Relaxed structures from a DFT study of SiI2 adsorbed on Si-terminated TiSi(210) (axes b < c < a)

They can include metastable forms and reference structures, such as a clean host or a free molecule. Learned potentials proposed many of the starting structures, and made any amorphous part.

A slab (I2Si33Ti32), relaxed in rev-vdW-DF2 with the first 36 atoms held:
67
Lattice="10.9641 0 0 -4.5495 8.8918 0 0 0 25" pbc="T T F"
Si -0.157 1.901 6
Si 4.657 3.206 6
Si -2.432 6.347 6
Si 2.382 7.652 6
Ti 2.087 3.151 6.142
Ti 6.984 4.295 6.142
Ti -0.188 7.597 6.142
Ti 4.709 8.741 6.142
Ti 1.447 0.019 6.636
Ti 6.344 1.162 6.636
Ti -0.828 4.465 6.636
Ti 4.069 5.608 6.636
Si 3.774 1.107 6.778
Si 8.588 2.413 6.778
Si 1.499 5.553 6.778
Si 6.313 6.859 6.778
Si 8.401 0.67 8.426
Si 2.251 1.975 8.426
Si 6.126 5.116 8.426
Si -0.024 6.421 8.426
Ti -0.319 1.92 8.568
Ti 4.578 3.064 8.568
Ti -2.594 6.366 8.568
Ti 2.303 7.51 8.568
Ti 7.73 3.234 9.062
Ti 1.663 4.377 9.062
Ti 5.455 7.68 9.062
Ti -0.612 8.823 9.062
Si 6.182 1.181 9.204
Si -0.907 4.322 9.204
Si 3.907 5.627 9.204
Si -3.182 8.768 9.204
Si -0.155 0.744 10.852
Si 3.72 3.885 10.852
Si -2.43 5.19 10.852
Si 1.445 8.331 10.852
Ti 8.23 0.689 11.03
Ti 2.177 1.823 11.04
Ti 5.959 5.137 11.042
Ti -0.102 6.263 11.033
Ti 5.318 1.994 11.508
Ti -0.741 3.148 11.477
Ti 3.046 6.452 11.514
Ti -3.018 7.591 11.506
Si 5.348 7.58 11.625
Si -0.752 8.784 11.624
Si 7.623 3.118 11.655
Si 1.522 4.364 11.663
Ti -0.176 0.605 13.344
Ti 3.613 3.921 13.356
Ti -2.502 5.069 13.352
Ti 1.324 8.368 13.354
Si 1.379 2.707 13.513
Si 6.174 3.912 13.517
Si -0.947 7.152 13.506
Si 3.915 8.374 13.523
Ti 2.957 0.798 13.777
Ti 5.605 6.355 13.772
Ti 7.86 1.91 13.9
Ti 0.678 5.245 13.936
Si -0.875 3.073 14.013
Si 5.218 1.844 14.18
Si 2.992 6.291 14.19
Si -3.188 7.632 14.172
Si -1.99 4.449 15.69
I 8.01 2.262 16.843
I 0.307 5.155 16.828

A slab (I2Si33Ti32), relaxed in rev-vdW-DF2 with the first 36 atoms held:
67
Lattice="10.9641 0 0 -4.5495 8.8918 0 0 0 25" pbc="T T F"
Si -0.157 1.901 6
Si 4.657 3.206 6
Si -2.432 6.347 6
Si 2.382 7.652 6
Ti 2.087 3.151 6.142
Ti 6.984 4.295 6.142
Ti -0.188 7.597 6.142
Ti 4.709 8.741 6.142
Ti 1.447 0.019 6.636
Ti 6.344 1.162 6.636
Ti -0.828 4.465 6.636
Ti 4.069 5.608 6.636
Si 3.774 1.107 6.778
Si 8.588 2.413 6.778
Si 1.499 5.553 6.778
Si 6.313 6.859 6.778
Si 8.401 0.67 8.426
Si 2.251 1.975 8.426
Si 6.126 5.116 8.426
Si -0.024 6.421 8.426
Ti -0.319 1.92 8.568
Ti 4.578 3.064 8.568
Ti -2.594 6.366 8.568
Ti 2.303 7.51 8.568
Ti 7.73 3.234 9.062
Ti 1.663 4.377 9.062
Ti 5.455 7.68 9.062
Ti -0.612 8.823 9.062
Si 6.182 1.181 9.204
Si -0.907 4.322 9.204
Si 3.907 5.627 9.204
Si -3.182 8.768 9.204
Si -0.155 0.744 10.852
Si 3.72 3.885 10.852
Si -2.43 5.19 10.852
Si 1.445 8.331 10.852
Ti 8.232 0.689 11.03
Ti 2.17 1.826 11.043
Ti 5.959 5.134 11.026
Ti -0.094 6.266 11.044
Ti 5.319 2.007 11.5
Ti -0.736 3.139 11.506
Ti 3.047 6.441 11.503
Ti -3.026 7.588 11.48
Si 7.629 3.128 11.617
Si 5.349 7.572 11.614
Si 1.518 4.351 11.677
Si -0.76 8.81 11.658
Ti -0.191 0.601 13.347
Ti -2.474 5.045 13.349
Ti 3.614 3.888 13.356
Si -0.983 7.128 13.436
Ti 1.324 8.347 13.367
Si 1.331 2.696 13.54
Si 6.199 3.912 13.508
Si 3.929 8.342 13.498
Ti 7.871 1.887 13.759
Ti 5.592 6.329 13.753
Ti 2.963 0.791 13.913
Ti 0.659 5.255 13.931
Si 5.26 1.853 14.149
Si -3.214 7.56 14.135
Si -0.93 3.113 14.166
Si 3.005 6.253 14.154
Si 0.564 8.007 15.677
I 0.156 5.599 16.723
I 3.045 0.44 16.762

A slab (I2Si33Ti32), relaxed in rev-vdW-DF2 with the first 36 atoms held:
67
Lattice="10.9641 0 0 -4.5495 8.8918 0 0 0 25" pbc="T T F"
Si -0.157 1.901 6
Si 4.657 3.206 6
Si -2.432 6.347 6
Si 2.382 7.652 6
Ti 2.087 3.151 6.142
Ti 6.984 4.295 6.142
Ti -0.188 7.597 6.142
Ti 4.709 8.741 6.142
Ti 1.447 0.019 6.636
Ti 6.344 1.162 6.636
Ti -0.828 4.465 6.636
Ti 4.069 5.608 6.636
Si 3.774 1.107 6.778
Si 8.588 2.413 6.778
Si 1.499 5.553 6.778
Si 6.313 6.859 6.778
Si 8.401 0.67 8.426
Si 2.251 1.975 8.426
Si 6.126 5.116 8.426
Si -0.024 6.421 8.426
Ti -0.319 1.92 8.568
Ti 4.578 3.064 8.568
Ti -2.594 6.366 8.568
Ti 2.303 7.51 8.568
Ti 7.73 3.234 9.062
Ti 1.663 4.377 9.062
Ti 5.455 7.68 9.062
Ti -0.612 8.823 9.062
Si 6.182 1.181 9.204
Si -0.907 4.322 9.204
Si 3.907 5.627 9.204
Si -3.182 8.768 9.204
Si -0.155 0.744 10.852
Si 3.72 3.885 10.852
Si -2.43 5.19 10.852
Si 1.445 8.331 10.852
Ti 8.237 0.669 11.038
Ti 2.166 1.838 11.034
Ti 5.964 5.159 11.005
Ti -0.111 6.272 11.022
Ti 5.331 1.991 11.504
Ti -0.728 3.138 11.475
Ti 3.051 6.453 11.512
Ti -3.022 7.592 11.484
Si 7.658 3.114 11.62
Si -0.762 8.816 11.602
Si 1.508 4.372 11.658
Si 5.359 7.561 11.689
Ti -0.191 0.618 13.347
Si 6.091 3.915 13.271
Ti 3.558 3.924 13.355
Ti -2.491 5.079 13.42
Si -0.97 7.226 13.411
Ti 1.32 8.396 13.352
Si 1.323 2.719 13.513
Si 3.913 8.353 13.549
Ti 2.937 0.83 13.767
Ti 7.823 1.904 13.83
Ti 0.596 5.25 13.892
Ti 5.615 6.293 13.965
Si -0.931 3.025 14.072
Si 5.216 1.873 14.216
Si 2.902 6.294 14.176
Si -3.188 7.668 14.158
Si 7.313 3.875 15.418
I -0.971 5.412 16.214
I 5.577 5.447 16.717

A slab (I2Si33Ti32), relaxed in rev-vdW-DF2 with the first 36 atoms held:
67
Lattice="10.9641 0 0 -4.5495 8.8918 0 0 0 25" pbc="T T F"
Si -0.157 1.901 6
Si 4.657 3.206 6
Si -2.432 6.347 6
Si 2.382 7.652 6
Ti 2.087 3.151 6.142
Ti 6.984 4.295 6.142
Ti -0.188 7.597 6.142
Ti 4.709 8.741 6.142
Ti 1.447 0.019 6.636
Ti 6.344 1.162 6.636
Ti -0.828 4.465 6.636
Ti 4.069 5.608 6.636
Si 3.774 1.107 6.778
Si 8.588 2.413 6.778
Si 1.499 5.553 6.778
Si 6.313 6.859 6.778
Si 8.401 0.67 8.426
Si 2.251 1.975 8.426
Si 6.126 5.116 8.426
Si -0.024 6.421 8.426
Ti -0.319 1.92 8.568
Ti 4.578 3.064 8.568
Ti -2.594 6.366 8.568
Ti 2.303 7.51 8.568
Ti 7.73 3.234 9.062
Ti 1.663 4.377 9.062
Ti 5.455 7.68 9.062
Ti -0.612 8.823 9.062
Si 6.182 1.181 9.204
Si -0.907 4.322 9.204
Si 3.907 5.627 9.204
Si -3.182 8.768 9.204
Si -0.155 0.744 10.852
Si 3.72 3.885 10.852
Si -2.43 5.19 10.852
Si 1.445 8.331 10.852
Ti 8.231 0.695 11.042
Ti 2.171 1.83 11.035
Ti 5.955 5.149 11.027
Ti -0.106 6.267 11.038
Ti 5.322 2.002 11.505
Ti -0.739 3.133 11.502
Ti 3.049 6.449 11.51
Ti -3.024 7.582 11.522
Si 7.624 3.137 11.623
Si 1.517 4.357 11.64
Si -0.757 8.802 11.614
Si 5.349 7.575 11.667
Ti -0.242 0.673 13.347
Ti 3.591 3.926 13.351
Ti -2.478 5.06 13.354
Ti 1.312 8.384 13.352
Si 1.313 2.735 13.519
Si 6.169 3.936 13.466
Si -0.961 7.196 13.478
Si 3.893 8.371 13.524
Ti 2.981 0.864 13.762
Ti 7.873 1.91 13.773
Ti 0.646 5.281 13.809
Ti 5.587 6.37 13.923
Si 5.26 1.872 14.194
Si -0.921 3.168 14.183
Si 2.934 6.295 14.177
Si -3.187 7.767 14.181
Si -2.791 5.808 15.671
I 5.777 5.918 16.767
I -1.232 6.589 17.488

A slab (I2Si33Ti32), relaxed in rev-vdW-DF2 with the first 36 atoms held:
67
Lattice="10.9641 0 0 -4.5495 8.8918 0 0 0 25" pbc="T T F"
Si -0.157 1.901 6
Si 4.657 3.206 6
Si -2.432 6.347 6
Si 2.382 7.652 6
Ti 2.087 3.151 6.142
Ti 6.984 4.295 6.142
Ti -0.188 7.597 6.142
Ti 4.709 8.741 6.142
Ti 1.447 0.019 6.636
Ti 6.344 1.162 6.636
Ti -0.828 4.465 6.636
Ti 4.069 5.608 6.636
Si 3.774 1.107 6.778
Si 8.588 2.413 6.778
Si 1.499 5.553 6.778
Si 6.313 6.859 6.778
Si 8.401 0.67 8.426
Si 2.251 1.975 8.426
Si 6.126 5.116 8.426
Si -0.024 6.421 8.426
Ti -0.319 1.92 8.568
Ti 4.578 3.064 8.568
Ti -2.594 6.366 8.568
Ti 2.303 7.51 8.568
Ti 7.73 3.234 9.062
Ti 1.663 4.377 9.062
Ti 5.455 7.68 9.062
Ti -0.612 8.823 9.062
Si 6.182 1.181 9.204
Si -0.907 4.322 9.204
Si 3.907 5.627 9.204
Si -3.182 8.768 9.204
Si -0.155 0.744 10.852
Si 3.72 3.885 10.852
Si -2.43 5.19 10.852
Si 1.445 8.331 10.852
Ti 8.23 0.685 11.031
Ti 2.172 1.823 11.03
Ti 5.949 5.14 11.045
Ti -0.105 6.272 11.035
Ti 5.329 2.009 11.475
Ti -0.737 3.143 11.506
Ti 3.049 6.457 11.503
Ti -3.019 7.588 11.501
Si 7.649 3.114 11.639
Si 1.521 4.359 11.623
Si -0.755 8.794 11.614
Si 5.351 7.582 11.666
Ti 1.303 8.358 13.343
Ti -0.214 0.656 13.358
Ti 3.592 3.925 13.415
Si 6.191 3.946 13.408
Ti -2.484 5.093 13.35
Si 1.302 2.736 13.501
Si -0.967 7.177 13.52
Si 3.892 8.406 13.528
Ti 2.909 0.817 13.744
Ti 0.655 5.275 13.772
Ti 7.819 1.969 13.937
Ti 5.597 6.368 13.893
Si 5.191 1.815 14.067
Si 2.912 6.324 14.149
Si -0.918 3.195 14.186
Si -3.193 7.655 14.166
Si 4.735 4.224 15.68
I 7.024 2.831 16.627
I 5.484 6.504 16.774
